Relaxed structures from a DFT study of these cases:
- MoCl5 adsorbed on a full inhibitor layer of HCOOH (bound by HCOOH → CHO2* + ½ H2; 7.4 per nm²) on bare W(110)
- the reaction MoCl5 → MoCl4* + Cl* at a full inhibitor layer of HCOOH (bound by HCOOH → CHO2* + ½ H2; 7.4 per nm²) on bare W(110)
- the reaction [CHO2]* + MoCl5 → Cl* + [CHO2]MoCl4* at a full inhibitor layer of HCOOH (bound by HCOOH → CHO2* + ½ H2; 7.4 per nm²) on bare W(110)
- MoCl5 adsorbed on a full inhibitor layer of HCOOH (bound by HCOOH → CHO2* + ½ H2; 7.4 per nm²), less one molecule per cell, on bare W(110)
- the reaction [CHO2]* + MoCl5 → Cl* + [CHO2]MoCl4* at a full inhibitor layer of HCOOH (bound by HCOOH → CHO2* + ½ H2; 7.4 per nm²), less one molecule per cell, on bare W(110)

They can include metastable forms and reference structures, such as a clean host or a free molecule. Learned potentials proposed many of the starting structures, and made any amorphous part.

A slab (C11Cl5H11MoO22W84, net moment 1.5 μB), relaxed in r2SCAN+rVV10 with the first 42 atoms held:
134
Lattice="12.9382 0 0 -5.9863 11.47 0 0 0 27.5" pbc="T T F"
W 3.862 0.273 6
W 11.586 0.819 6
W 6.373 1.365 6
W 1.159 1.912 6
W 8.883 2.458 6
W 3.669 3.004 6
W -1.545 3.55 6
W 6.179 4.096 6
W 0.965 4.643 6
W 8.69 5.189 6
W 3.476 5.735 6
W -1.738 6.281 6
W 5.986 6.827 6
W 0.772 7.374 6
W 8.497 7.92 6
W 3.283 8.466 6
W -1.931 9.012 6
W 5.793 9.558 6
W 0.579 10.104 6
W -4.635 10.651 6
W 3.09 11.197 6
W 0 0 8.235
W 7.724 0.546 8.235
W 2.51 1.092 8.235
W 10.235 1.639 8.235
W 5.021 2.185 8.235
W -0.193 2.731 8.235
W 7.531 3.277 8.235
W 2.317 3.823 8.235
W 10.042 4.37 8.235
W 4.828 4.916 8.235
W -0.386 5.462 8.235
W 7.338 6.008 8.235
W 2.124 6.554 8.235
W -3.09 7.101 8.235
W 4.635 7.647 8.235
W -0.579 8.193 8.235
W 7.145 8.739 8.235
W 1.931 9.285 8.235
W -3.283 9.832 8.235
W 4.441 10.378 8.235
W -0.772 10.924 8.235
W 3.861 0.266 10.455
W 11.591 0.822 10.466
W 6.363 1.362 10.459
W 1.161 1.908 10.467
W 8.886 2.457 10.459
W 3.66 3.005 10.461
W -1.541 3.548 10.467
W 6.181 4.097 10.467
W 0.962 4.645 10.468
W 8.696 5.189 10.46
W 3.473 5.735 10.462
W -1.74 6.285 10.465
W 5.993 6.828 10.459
W 0.769 7.371 10.467
W 8.494 7.929 10.465
W 3.29 8.463 10.463
W -1.929 9.015 10.457
W 5.787 9.565 10.465
W 0.581 10.096 10.468
W -4.633 10.652 10.467
W 3.083 11.198 10.461
W 5.034 2.172 12.647
W -0.023 0.042 12.68
W 7.74 0.52 12.655
W 2.49 1.086 12.684
W 10.205 1.681 12.679
W -0.233 2.738 12.686
W 7.517 3.288 12.661
W 2.361 3.808 12.681
W 9.999 4.379 12.673
W 4.843 4.91 12.659
W -0.344 5.459 12.681
W 7.321 6.025 12.661
W 2.159 6.511 12.676
W -3.068 7.098 12.669
W 4.634 7.675 12.672
W -0.564 8.16 12.69
W 7.149 8.725 12.673
W 1.932 9.291 12.675
W -3.293 9.84 12.678
W 4.442 10.364 12.671
W -0.794 10.93 12.697
O 7.99 0.585 14.689
O 2.556 1.33 14.74
O 9.961 1.608 14.737
O 5.241 2.271 14.707
O -0.262 2.987 14.747
O 7.281 3.154 14.718
O 2.44 3.555 14.744
O 9.939 4.618 14.738
O 5.068 5.046 14.728
O -0.309 5.216 14.745
O 7.109 5.943 14.731
O 2.407 6.591 14.738
O -3.127 6.843 14.732
O 4.385 7.624 14.739
O -0.32 8.248 14.738
O 7.393 8.794 14.743
O 1.693 9.197 14.723
O -3.502 9.687 14.735
O 4.677 10.459 14.73
O -0.839 10.974 14.665
O 6.683 11.435 14.746
C 8.961 1.089 15.317
C 2.543 2.443 15.336
C 6.265 2.688 15.315
C -0.285 4.102 15.337
C 6.083 5.517 15.321
C 9.846 5.731 15.327
C 3.387 7.124 15.328
C 0.692 8.717 15.331
C -4.509 9.216 15.33
C 5.673 10.951 15.329
C -0.969 11.141 15.916
H 8.925 1.077 16.41
H 2.631 2.438 16.426
H 6.283 2.638 16.408
H -0.283 4.103 16.43
H 6.067 5.548 16.414
H 9.797 5.732 16.419
H 3.367 7.159 16.421
H 0.699 8.723 16.425
H -4.481 9.178 16.422
H -1.953 10.95 16.351
H 5.656 10.958 16.422
O 5.984 0.019 16.618
Cl 2.149 10.28 18.208
Cl 7.423 2.002 18.507
Cl 4.181 1.24 18.59
Cl -1.054 9.443 18.562
Mo 0.187 11.458 18.735
Cl 0.302 11.394 20.97

A slab (C11Cl5H11MoO22W84, net moment 1.5 μB), relaxed in r2SCAN+rVV10 with the first 42 atoms held:
134
Lattice="12.9382 0 0 -5.9863 11.47 0 0 0 27.5" pbc="T T F"
W 3.862 0.273 6
W 11.586 0.819 6
W 6.373 1.365 6
W 1.159 1.912 6
W 8.883 2.458 6
W 3.669 3.004 6
W -1.545 3.55 6
W 6.179 4.096 6
W 0.965 4.643 6
W 8.69 5.189 6
W 3.476 5.735 6
W -1.738 6.281 6
W 5.986 6.827 6
W 0.772 7.374 6
W 8.497 7.92 6
W 3.283 8.466 6
W -1.931 9.012 6
W 5.793 9.558 6
W 0.579 10.104 6
W -4.635 10.651 6
W 3.09 11.197 6
W 0 0 8.235
W 7.724 0.546 8.235
W 2.51 1.092 8.235
W 10.235 1.639 8.235
W 5.021 2.185 8.235
W -0.193 2.731 8.235
W 7.531 3.277 8.235
W 2.317 3.823 8.235
W 10.042 4.37 8.235
W 4.828 4.916 8.235
W -0.386 5.462 8.235
W 7.338 6.008 8.235
W 2.124 6.554 8.235
W -3.09 7.101 8.235
W 4.635 7.647 8.235
W -0.579 8.193 8.235
W 7.145 8.739 8.235
W 1.931 9.285 8.235
W -3.283 9.832 8.235
W 4.441 10.378 8.235
W -0.772 10.924 8.235
W 3.864 0.266 10.456
W 11.59 0.823 10.466
W 6.365 1.361 10.459
W 1.161 1.909 10.466
W 8.888 2.458 10.458
W 3.66 3.004 10.46
W -1.541 3.548 10.468
W 6.181 4.098 10.465
W 0.961 4.645 10.467
W 8.696 5.19 10.46
W 3.472 5.735 10.461
W -1.74 6.284 10.465
W 5.993 6.828 10.459
W 0.77 7.372 10.468
W 8.493 7.928 10.464
W 3.29 8.464 10.464
W -1.928 9.014 10.457
W 5.786 9.565 10.465
W 0.581 10.097 10.471
W -4.632 10.652 10.466
W 3.083 11.197 10.463
W 5.036 2.172 12.643
W -0.021 0.045 12.674
W 7.737 0.518 12.659
W 2.493 1.086 12.686
W 10.2 1.679 12.678
W -0.235 2.738 12.687
W 7.523 3.291 12.655
W 2.361 3.805 12.684
W 9.999 4.381 12.674
W 4.844 4.911 12.655
W -0.344 5.458 12.683
W 7.32 6.028 12.665
W 2.157 6.51 12.673
W -3.071 7.097 12.669
W 4.633 7.677 12.674
W -0.563 8.158 12.684
W 7.145 8.724 12.672
W 1.935 9.293 12.678
W -3.293 9.843 12.674
W 4.441 10.363 12.677
W -0.79 10.927 12.712
O 7.962 0.58 14.719
O 2.569 1.324 14.73
O 9.94 1.608 14.738
O 5.254 2.308 14.679
O -0.263 2.985 14.746
O 7.302 3.164 14.71
O 2.438 3.545 14.737
O 9.94 4.622 14.74
O 5.066 5.045 14.719
O -0.303 5.213 14.747
O 7.105 5.942 14.735
O 2.405 6.577 14.735
O -3.128 6.847 14.735
O 4.382 7.614 14.741
O -0.321 8.237 14.741
O 7.378 8.801 14.743
O 1.693 9.194 14.736
O -3.518 9.69 14.724
O 4.688 10.466 14.74
O -0.813 10.973 14.676
O 6.694 11.445 14.738
C 8.941 1.098 15.324
C 2.546 2.433 15.337
C 6.276 2.703 15.3
C -0.274 4.099 15.338
C 6.077 5.511 15.321
C 9.845 5.735 15.329
C 3.392 7.094 15.327
C 0.687 8.715 15.335
C -4.528 9.235 15.328
C 5.69 10.959 15.328
C -1.137 10.999 15.906
H -1.79 10.203 16.268
H 8.913 1.107 16.417
H 2.633 2.427 16.426
H 6.268 2.66 16.391
H -0.257 4.097 16.431
H 6.055 5.529 16.414
H 9.795 5.736 16.42
H 3.389 7.091 16.42
H 0.68 8.73 16.429
H -4.504 9.232 16.421
H 5.69 10.964 16.422
O 5.28 0.408 16.669
Cl 2.732 0.099 18.171
Cl 4.488 2.904 18.28
Cl 7.238 1.126 18.681
Mo 4.956 0.61 18.765
Cl -0.536 9.766 18.825
Cl 4.635 0.789 20.974

A slab (C11Cl5H11MoO22W84, net moment 2 μB), relaxed in r2SCAN+rVV10 with the first 42 atoms held:
134
Lattice="12.9382 0 0 -5.9863 11.47 0 0 0 27.5" pbc="T T F"
W 3.862 0.273 6
W 11.586 0.819 6
W 6.373 1.365 6
W 1.159 1.912 6
W 8.883 2.458 6
W 3.669 3.004 6
W -1.545 3.55 6
W 6.179 4.096 6
W 0.965 4.643 6
W 8.69 5.189 6
W 3.476 5.735 6
W -1.738 6.281 6
W 5.986 6.827 6
W 0.772 7.374 6
W 8.497 7.92 6
W 3.283 8.466 6
W -1.931 9.012 6
W 5.793 9.558 6
W 0.579 10.104 6
W -4.635 10.651 6
W 3.09 11.197 6
W 0 0 8.235
W 7.724 0.546 8.235
W 2.51 1.092 8.235
W 10.235 1.639 8.235
W 5.021 2.185 8.235
W -0.193 2.731 8.235
W 7.531 3.277 8.235
W 2.317 3.823 8.235
W 10.042 4.37 8.235
W 4.828 4.916 8.235
W -0.386 5.462 8.235
W 7.338 6.008 8.235
W 2.124 6.554 8.235
W -3.09 7.101 8.235
W 4.635 7.647 8.235
W -0.579 8.193 8.235
W 7.145 8.739 8.235
W 1.931 9.285 8.235
W -3.283 9.832 8.235
W 4.441 10.378 8.235
W -0.772 10.924 8.235
W 3.859 0.271 10.463
W 11.59 0.823 10.463
W 6.357 1.354 10.471
W 1.163 1.912 10.465
W 8.884 2.456 10.456
W 3.661 2.999 10.458
W -1.539 3.55 10.465
W 6.178 4.095 10.468
W 0.964 4.642 10.471
W 8.695 5.189 10.455
W 3.471 5.729 10.468
W -1.738 6.285 10.461
W 5.994 6.828 10.455
W 0.772 7.373 10.465
W 8.494 7.93 10.461
W 3.293 8.465 10.459
W -1.924 9.02 10.46
W 5.788 9.565 10.46
W 0.581 10.098 10.467
W -4.63 10.653 10.47
W 3.083 11.198 10.46
W 12.911 0.038 12.66
W 7.74 0.524 12.66
W 2.496 1.081 12.705
W 10.198 1.677 12.668
W 5.02 2.169 12.656
W -0.233 2.746 12.689
W 7.515 3.292 12.657
W 2.347 3.799 12.726
W 9.991 4.376 12.66
W 4.851 4.915 12.656
W -0.349 5.469 12.681
W 7.33 6.028 12.652
W 2.155 6.533 12.663
W -3.064 7.092 12.663
W 4.645 7.684 12.663
W -0.561 8.162 12.679
W 7.149 8.722 12.669
W 1.937 9.306 12.673
W -3.278 9.819 12.672
W 4.437 10.365 12.67
W -0.785 10.922 12.773
O 7.967 0.597 14.729
O 2.599 0.869 14.749
O 9.954 1.611 14.729
O 5.255 2.283 14.705
O -0.382 3.013 14.722
O 7.292 3.178 14.721
O 9.912 4.6 14.725
O 5.115 5.083 14.708
O -0.378 5.237 14.728
O 7.154 5.965 14.726
O 2.414 6.696 14.712
O -3.112 6.827 14.724
O 4.427 7.645 14.732
O -0.294 8.192 14.719
O 7.388 8.784 14.735
O 1.695 9.2 14.719
O -3.482 9.621 14.731
O 4.67 10.467 14.738
O -0.718 10.929 14.684
O 6.684 11.417 14.727
Cl 2.482 3.89 15.05
C 8.96 1.104 15.32
C 6.272 2.707 15.31
C -0.391 4.123 15.328
C 6.121 5.548 15.312
C 9.841 5.714 15.316
C 3.412 7.171 15.314
C 0.728 8.634 15.314
C -4.498 9.171 15.321
C 5.675 10.951 15.327
H 0.969 1.678 15.684
C 1.997 1.329 15.75
C -0.815 11.194 15.985
H 4.523 0.576 16.204
H 8.96 1.102 16.413
H 6.262 2.675 16.404
H -0.434 4.108 16.419
H 6.089 5.578 16.405
H 9.797 5.712 16.408
H 3.397 7.168 16.407
H 0.796 8.491 16.389
H -4.472 9.12 16.413
H 5.678 10.981 16.42
O -0.239 10.555 16.829
O 2.593 1.347 16.883
Cl -0.123 1.859 18.059
Cl 4.42 3.269 18.293
Mo 2.145 2.597 18.377
Cl 1.448 4.754 18.379
Cl 2.255 1.735 20.428

A slab (C11Cl5H11MoO22W84, net moment 1.7 μB), relaxed in r2SCAN+rVV10 with the first 42 atoms held:
134
Lattice="12.9382 0 0 -5.9863 11.47 0 0 0 27.5" pbc="T T F"
W 3.862 0.273 6
W 11.586 0.819 6
W 6.373 1.365 6
W 1.159 1.912 6
W 8.883 2.458 6
W 3.669 3.004 6
W -1.545 3.55 6
W 6.179 4.096 6
W 0.965 4.643 6
W 8.69 5.189 6
W 3.476 5.735 6
W -1.738 6.281 6
W 5.986 6.827 6
W 0.772 7.374 6
W 8.497 7.92 6
W 3.283 8.466 6
W -1.931 9.012 6
W 5.793 9.558 6
W 0.579 10.104 6
W -4.635 10.651 6
W 3.09 11.197 6
W 0 0 8.235
W 7.724 0.546 8.235
W 2.51 1.092 8.235
W 10.235 1.639 8.235
W 5.021 2.185 8.235
W -0.193 2.731 8.235
W 7.531 3.277 8.235
W 2.317 3.823 8.235
W 10.042 4.37 8.235
W 4.828 4.916 8.235
W -0.386 5.462 8.235
W 7.338 6.008 8.235
W 2.124 6.554 8.235
W -3.09 7.101 8.235
W 4.635 7.647 8.235
W -0.579 8.193 8.235
W 7.145 8.739 8.235
W 1.931 9.285 8.235
W -3.283 9.832 8.235
W 4.441 10.378 8.235
W -0.772 10.924 8.235
W 3.861 0.272 10.468
W 11.591 0.825 10.466
W 6.362 1.36 10.464
W 1.168 1.912 10.476
W 8.888 2.457 10.452
W 3.659 2.996 10.465
W -1.537 3.549 10.467
W 6.176 4.095 10.465
W 0.965 4.64 10.474
W 8.696 5.189 10.453
W 3.469 5.727 10.472
W -1.738 6.284 10.459
W 5.992 6.827 10.451
W 0.772 7.369 10.465
W 8.494 7.93 10.457
W 3.289 8.464 10.458
W -1.927 9.016 10.453
W 5.785 9.566 10.457
W 0.58 10.099 10.469
W -4.629 10.658 10.475
W 3.083 11.198 10.46
W 7.521 3.292 12.645
W 7.331 6.027 12.645
W 12.907 0.041 12.665
W 7.739 0.527 12.654
W 10.198 1.676 12.667
W 5.028 2.163 12.664
W -0.233 2.746 12.698
W 9.998 4.377 12.661
W 4.854 4.914 12.656
W -0.348 5.469 12.677
W 2.153 6.533 12.67
W -3.064 7.09 12.658
W 4.64 7.683 12.661
W -0.562 8.158 12.676
W 7.138 8.718 12.656
W 1.929 9.302 12.671
W -3.281 9.82 12.668
W 4.43 10.365 12.664
W -0.781 10.919 12.712
W 2.504 1.083 12.754
W 2.352 3.797 12.753
O 7.959 0.605 14.732
O 9.952 1.61 14.738
O 5.289 2.279 14.707
O -0.381 3.026 14.746
O 7.316 3.201 14.701
O 9.923 4.604 14.729
O 5.122 5.089 14.716
O -0.357 5.254 14.735
O 7.163 5.97 14.715
O 2.403 6.71 14.723
O -3.113 6.828 14.713
O 4.424 7.647 14.73
O -0.321 8.227 14.728
O 7.354 8.76 14.712
O 1.671 9.237 14.736
O -3.52 9.579 14.678
O 4.648 10.443 14.738
O -0.741 10.946 14.684
O 6.67 11.378 14.73
O 2.615 0.846 14.798
Cl 2.497 3.858 15.062
C 8.95 1.117 15.323
C 6.3 2.733 15.3
C -0.358 4.143 15.335
C 6.132 5.56 15.308
C 9.839 5.721 15.313
C 3.407 7.186 15.316
C 0.673 8.723 15.322
C -4.523 9.135 15.298
C 5.67 10.889 15.325
H 0.968 1.694 15.639
C 1.875 1.117 15.796
C -0.852 11.194 15.925
H 5.912 0.352 16.373
H 8.932 1.134 16.417
H 6.291 2.716 16.393
H -0.369 4.148 16.427
H 6.11 5.607 16.401
H 9.784 5.732 16.405
H 3.395 7.201 16.409
H 0.667 8.712 16.416
H -4.469 9.093 16.39
H 5.697 10.855 16.418
O -1.763 10.721 16.62
O 2.1 0.738 16.97
Cl 4.535 2.164 17.997
Mo 3.395 0.098 18.411
Cl -3.813 9.551 18.634
Cl -0.727 10.724 19.421
Cl 2.296 1.013 20.165

A slab (C11H11O22W84), relaxed in r2SCAN+rVV10 with the first 42 atoms held:
128
Lattice="12.9382 0 0 -5.9863 11.47 0 0 0 25" pbc="T T F"
W 3.862 0.273 6
W 11.586 0.819 6
W 6.373 1.365 6
W 1.159 1.912 6
W 8.883 2.458 6
W 3.669 3.004 6
W -1.545 3.55 6
W 6.179 4.096 6
W 0.965 4.643 6
W 8.69 5.189 6
W 3.476 5.735 6
W -1.738 6.281 6
W 5.986 6.827 6
W 0.772 7.374 6
W 8.497 7.92 6
W 3.283 8.466 6
W -1.931 9.012 6
W 5.793 9.558 6
W 0.579 10.104 6
W -4.635 10.651 6
W 3.09 11.197 6
W 0 0 8.235
W 7.724 0.546 8.235
W 2.51 1.092 8.235
W 10.235 1.639 8.235
W 5.021 2.185 8.235
W -0.193 2.731 8.235
W 7.531 3.277 8.235
W 2.317 3.823 8.235
W 10.042 4.37 8.235
W 4.828 4.916 8.235
W -0.386 5.462 8.235
W 7.338 6.008 8.235
W 2.124 6.554 8.235
W -3.09 7.101 8.235
W 4.635 7.647 8.235
W -0.579 8.193 8.235
W 7.145 8.739 8.235
W 1.931 9.285 8.235
W -3.283 9.832 8.235
W 4.441 10.378 8.235
W -0.772 10.924 8.235
W 1.149 1.893 10.449
W 3.859 0.266 10.463
W 11.589 0.823 10.465
W 6.356 1.358 10.471
W 8.885 2.458 10.462
W 3.658 2.999 10.456
W -1.543 3.548 10.467
W 6.181 4.098 10.471
W 0.963 4.643 10.465
W 8.695 5.188 10.463
W 3.481 5.747 10.452
W -1.737 6.284 10.468
W 5.995 6.826 10.462
W 0.772 7.375 10.469
W 8.497 7.928 10.468
W 3.292 8.463 10.465
W -1.925 9.02 10.466
W 5.788 9.563 10.466
W 0.582 10.098 10.469
W -4.627 10.655 10.473
W 3.081 11.198 10.462
W 2.346 3.817 12.562
W -0.019 0.048 12.671
W 7.736 0.52 12.654
W 2.477 1.108 12.716
W 10.209 1.68 12.673
W 5.016 2.174 12.655
W -0.218 2.741 12.683
W 7.516 3.294 12.662
W 9.999 4.376 12.678
W 4.832 4.909 12.663
W -0.342 5.457 12.68
W 7.317 6.026 12.666
W 2.157 6.517 12.676
W -3.066 7.092 12.668
W 4.632 7.671 12.674
W -0.559 8.165 12.688
W 7.148 8.723 12.669
W 1.94 9.291 12.675
W -3.284 9.85 12.688
W 4.442 10.364 12.668
W -0.794 10.927 12.763
O 7.978 0.583 14.718
O 2.516 1.376 14.733
O 9.962 1.606 14.745
O 5.246 2.252 14.722
O -0.168 3.011 14.749
O 7.284 3.155 14.741
H 2.563 3.431 14.726
O 5.058 5.036 14.74
O 7.099 5.94 14.744
O -3.12 6.841 14.742
O 4.381 7.618 14.749
O -0.309 8.246 14.746
O 7.384 8.792 14.746
O 1.711 9.198 14.731
O -3.503 9.677 14.748
O 4.686 10.459 14.739
O -0.714 10.925 14.699
O 6.694 11.44 14.742
O 9.941 4.612 14.751
O -0.305 5.236 14.757
O 2.406 6.57 14.753
C 8.964 1.086 15.317
C 6.274 2.66 15.321
C -0.229 4.122 15.343
C 6.071 5.513 15.327
C 9.852 5.728 15.332
C 3.391 7.101 15.334
C 0.691 8.747 15.327
C -4.517 9.212 15.331
C 5.689 10.952 15.323
C 2.499 2.488 15.394
C -1.089 11.236 15.933
H 3.836 0.03 16.01
H 8.951 1.069 16.41
H 6.288 2.575 16.411
H -0.19 4.114 16.435
H 6.051 5.55 16.421
H 9.805 5.731 16.425
H 3.388 7.107 16.428
H 0.681 8.789 16.417
H -4.498 9.175 16.424
H 5.686 10.959 16.418
O 2.458 2.642 16.585
O -0.325 11.215 16.869

A slab (C11Cl5H11MoO22W84, net moment 2 μB), relaxed in r2SCAN+rVV10 with the first 42 atoms held:
134
Lattice="12.9382 0 0 -5.9863 11.47 0 0 0 27.5" pbc="T T F"
W 3.862 0.273 6
W 11.586 0.819 6
W 6.373 1.365 6
W 1.159 1.912 6
W 8.883 2.458 6
W 3.669 3.004 6
W -1.545 3.55 6
W 6.179 4.096 6
W 0.965 4.643 6
W 8.69 5.189 6
W 3.476 5.735 6
W -1.738 6.281 6
W 5.986 6.827 6
W 0.772 7.374 6
W 8.497 7.92 6
W 3.283 8.466 6
W -1.931 9.012 6
W 5.793 9.558 6
W 0.579 10.104 6
W -4.635 10.651 6
W 3.09 11.197 6
W 0 0 8.235
W 7.724 0.546 8.235
W 2.51 1.092 8.235
W 10.235 1.639 8.235
W 5.021 2.185 8.235
W -0.193 2.731 8.235
W 7.531 3.277 8.235
W 2.317 3.823 8.235
W 10.042 4.37 8.235
W 4.828 4.916 8.235
W -0.386 5.462 8.235
W 7.338 6.008 8.235
W 2.124 6.554 8.235
W -3.09 7.101 8.235
W 4.635 7.647 8.235
W -0.579 8.193 8.235
W 7.145 8.739 8.235
W 1.931 9.285 8.235
W -3.283 9.832 8.235
W 4.441 10.378 8.235
W -0.772 10.924 8.235
W 3.86 0.267 10.454
W 11.586 0.821 10.47
W 6.367 1.356 10.475
W 1.16 1.909 10.464
W 8.883 2.454 10.455
W 3.664 3.005 10.457
W -1.544 3.543 10.474
W 6.181 4.093 10.469
W 0.962 4.648 10.461
W 8.698 5.187 10.459
W 3.475 5.738 10.459
W -1.74 6.284 10.46
W 5.993 6.826 10.454
W 0.769 7.373 10.464
W 8.494 7.928 10.46
W 3.292 8.465 10.465
W -1.926 9.019 10.459
W 5.786 9.568 10.464
W 0.583 10.099 10.472
W -4.633 10.653 10.463
W 3.084 11.2 10.461
W 5.024 2.166 12.65
W -0.009 0.04 12.674
W 7.723 0.52 12.686
W 2.483 1.094 12.677
W 10.202 1.664 12.719
W -0.205 2.743 12.676
W 7.527 3.28 12.67
W 2.375 3.819 12.661
W 9.999 4.389 12.674
W 4.853 4.912 12.66
W -0.339 5.466 12.673
W 7.324 6.02 12.655
W 2.16 6.511 12.67
W -3.075 7.104 12.659
W 4.636 7.674 12.666
W -0.572 8.154 12.675
W 7.144 8.717 12.66
W 1.936 9.289 12.664
W -3.304 9.849 12.677
W 4.443 10.375 12.69
W -0.831 10.925 12.753
O 7.527 0.488 14.728
O 2.502 1.38 14.734
O 5.227 2.27 14.714
O -0.132 3.032 14.723
O 7.273 3.147 14.7
O 2.486 3.609 14.73
O 9.943 4.688 14.719
O 5.089 5.048 14.729
O -0.302 5.25 14.738
O 7.13 5.938 14.721
O 2.418 6.577 14.734
O -3.137 6.902 14.725
O 4.391 7.617 14.729
O -0.329 8.198 14.728
O 7.374 8.764 14.728
O 1.685 9.147 14.719
O -3.534 9.685 14.731
O 4.757 10.408 14.725
O -0.862 10.861 14.674
O 6.748 11.407 14.726
Cl 10.227 1.845 15.036
C 2.524 2.496 15.321
C 6.26 2.695 15.307
C -0.221 4.136 15.326
C 6.11 5.511 15.319
C 9.834 5.788 15.321
C 3.401 7.108 15.321
C 0.684 8.654 15.322
C -4.535 9.195 15.319
C 5.747 10.916 15.327
C 8.153 0.241 15.786
H 2.917 10.924 15.83
C -1.243 11.034 15.932
H 3.758 0.033 16.024
H 2.575 2.496 16.413
H 6.282 2.698 16.397
H -0.232 4.123 16.419
H 6.111 5.531 16.413
H 9.763 5.768 16.411
H 3.394 7.133 16.414
H 0.709 8.617 16.41
H -4.514 9.149 16.411
H 5.736 10.907 16.419
O 7.877 0.912 16.838
O -0.56 10.701 16.867
Cl 8.375 3.576 18.076
Cl 3.806 10.493 18.222
Mo 9.133 1.325 18.331
Cl 11.309 1.968 18.326
Cl 8.331 1.104 20.397

A slab (C11Cl5H11MoO22W84, net moment 1.7 μB), relaxed in r2SCAN+rVV10 with the first 42 atoms held:
134
Lattice="12.9382 0 0 -5.9863 11.47 0 0 0 27.5" pbc="T T F"
W 3.862 0.273 6
W 11.586 0.819 6
W 6.373 1.365 6
W 1.159 1.912 6
W 8.883 2.458 6
W 3.669 3.004 6
W -1.545 3.55 6
W 6.179 4.096 6
W 0.965 4.643 6
W 8.69 5.189 6
W 3.476 5.735 6
W -1.738 6.281 6
W 5.986 6.827 6
W 0.772 7.374 6
W 8.497 7.92 6
W 3.283 8.466 6
W -1.931 9.012 6
W 5.793 9.558 6
W 0.579 10.104 6
W -4.635 10.651 6
W 3.09 11.197 6
W 0 0 8.235
W 7.724 0.546 8.235
W 2.51 1.092 8.235
W 10.235 1.639 8.235
W 5.021 2.185 8.235
W -0.193 2.731 8.235
W 7.531 3.277 8.235
W 2.317 3.823 8.235
W 10.042 4.37 8.235
W 4.828 4.916 8.235
W -0.386 5.462 8.235
W 7.338 6.008 8.235
W 2.124 6.554 8.235
W -3.09 7.101 8.235
W 4.635 7.647 8.235
W -0.579 8.193 8.235
W 7.145 8.739 8.235
W 1.931 9.285 8.235
W -3.283 9.832 8.235
W 4.441 10.378 8.235
W -0.772 10.924 8.235
W 3.861 0.267 10.454
W 11.587 0.822 10.474
W 6.371 1.361 10.47
W 1.161 1.908 10.466
W 8.884 2.454 10.459
W 3.664 3.003 10.458
W -1.545 3.54 10.477
W 6.182 4.093 10.469
W 0.962 4.646 10.46
W 8.697 5.186 10.46
W 3.475 5.737 10.458
W -1.74 6.283 10.458
W 5.993 6.827 10.455
W 0.769 7.373 10.461
W 8.492 7.929 10.459
W 3.291 8.467 10.464
W -1.93 9.015 10.451
W 5.785 9.568 10.466
W 0.582 10.102 10.474
W -4.635 10.653 10.464
W 3.086 11.203 10.463
W -3.078 7.109 12.65
W -0.015 0.04 12.68
W 7.737 0.523 12.702
W 2.49 1.088 12.682
W 10.206 1.672 12.744
W 5.034 2.164 12.652
W -0.202 2.741 12.679
W 7.53 3.279 12.673
W 2.378 3.814 12.664
W 10 4.392 12.676
W 4.854 4.911 12.655
W -0.339 5.463 12.668
W 7.322 6.021 12.656
W 2.161 6.505 12.665
W 4.633 7.676 12.668
W -0.578 8.154 12.67
W 7.143 8.72 12.662
W 1.928 9.288 12.666
W -3.3 9.847 12.678
W 4.439 10.378 12.688
W -0.826 10.921 12.693
O 7.58 0.483 14.703
O 2.54 1.369 14.737
O 5.237 2.272 14.704
O -0.119 3.033 14.73
O 7.278 3.16 14.713
O 2.504 3.597 14.728
O 9.959 4.707 14.731
O 5.079 5.052 14.722
O -0.282 5.253 14.734
O 7.119 5.949 14.728
O 2.415 6.561 14.727
O -3.129 6.924 14.719
O 4.379 7.618 14.733
O -0.342 8.161 14.712
O 7.383 8.774 14.733
O 1.668 9.116 14.711
O -3.526 9.701 14.735
O 4.724 10.409 14.738
O -0.865 10.84 14.699
O 6.724 11.401 14.739
Cl 10.202 1.841 15.062
C 2.575 2.486 15.326
C 6.255 2.718 15.311
C -0.186 4.142 15.324
C 6.09 5.528 15.316
C 9.862 5.816 15.318
C 3.389 7.102 15.321
C 0.687 8.576 15.31
C -4.528 9.209 15.323
C 5.717 10.915 15.33
C 7.97 0.178 15.869
C -1.237 10.986 15.897
H 2.777 10.907 15.99
H 3.844 0.09 16.101
H 2.678 2.487 16.414
H 6.227 2.732 16.4
H -0.154 4.141 16.416
H 6.068 5.569 16.409
H 9.827 5.818 16.41
H 3.368 7.132 16.414
H 0.754 8.465 16.392
H -4.505 9.168 16.415
H 5.718 10.906 16.423
O -0.578 10.476 16.836
O 7.422 0.699 16.87
Cl 4.875 1.689 18.291
Cl 1.94 9.492 18.354
Mo 0.412 11.318 18.501
Cl -0.996 10.238 19.912
Cl 7.734 0.939 19.968
